Computed properties of Ba4Si2Te7S (Pm)

This crystal was derived from Sr2SiS4 (Ama2; itself a constructed crystal) by replacing Sr by Ba, then replacing 87.5% of the S by Te in an ordered pattern.

Structure relaxed by r2SCAN in the program VASP. Also run on that structure: the hybrid HSE06 (VASP). Relaxed separately: PBEsol (VASP).

Computing times, on virtual CPUs of a shared Intel Xeon server
Method | k-points | One run
r2SCAN (VASP) | 3×5×5 | 4.4 min on 16 CPUs
PBEsol (VASP) | 3×5×5 | 5.5 min on 8 CPUs
SCAN (VASP) | 3×5×5 | 11 min on 6 CPUs
TASK (VASP) | 3×5×5 | 16 min on 4 CPUs
HSE06 (VASP) | 2×3×3 | 12 min on 16 CPUs
One run is the wall time to compute the 14-atom cell from scratch, at fixed geometry with those k-points, plus any analysis of its bands, orbitals and charges, which differs between methods. Semilocal runs correct the energies, forces and stresses of HSE06 (VASP) for a coarse k-mesh, and a single run's time leaves them out.

Spin-orbit coupling is left out of the properties listed below, though the crystal holds Te. The formation energy's elemental references include the S8 molecule. The HSE06 k-mesh is coarse, which can put its gap about 0.05 eV off.

Method | Band gap (eV) | Formation energy (eV/atom) | Volume per atom (Å³) | Harmonic-mean electron mass (m_e)
r2SCAN | 1.80 | −1.362 | 38.04 | 0.520
HSE06 | 2.21 | n/a | n/a | n/a
PBEsol | 1.37 | −1.142 | 36.03 | 0.470

In r2SCAN the gap is direct; the valence edge is mainly Te p; the conduction edge is mainly Te p and Si s. The hybrid DD-r2SCANH in the program VASP has no result, as it needs a permittivity, and no sound one was reached.

At 0 K, the machine-learned potential PET-OMat-S finds no imaginary vibration in a supercell of 56 atoms. Its r2SCAN energy of mixing from Ba2SiS4 and Ba2SiTe4 in the Ama2 structure is −20 meV/atom.

Monoclinic, Pm (No. 6), with a = 7.054 Å, b = 11.219 Å, c = 7.180 Å, β = 110.4°
Si 1b (0.239, 1/2, 0.680), 1a (0.694, 0, 0.234)
Te 1b (0.905, 1/2, 0.737), 1b (0.160, 1/2, 0.308), 1a (0.315, 0, 0.158), 2c (0.423, 0.3125, 0.845), 2c (0.853, 0.1826, 0.430)
S 1a (0.735, 0, 0.953)
Ba 2c (0.980, 0.2383, 0.991), 1b (0.634, 1/2, 0.251), 1a (0.297, 0, 0.642)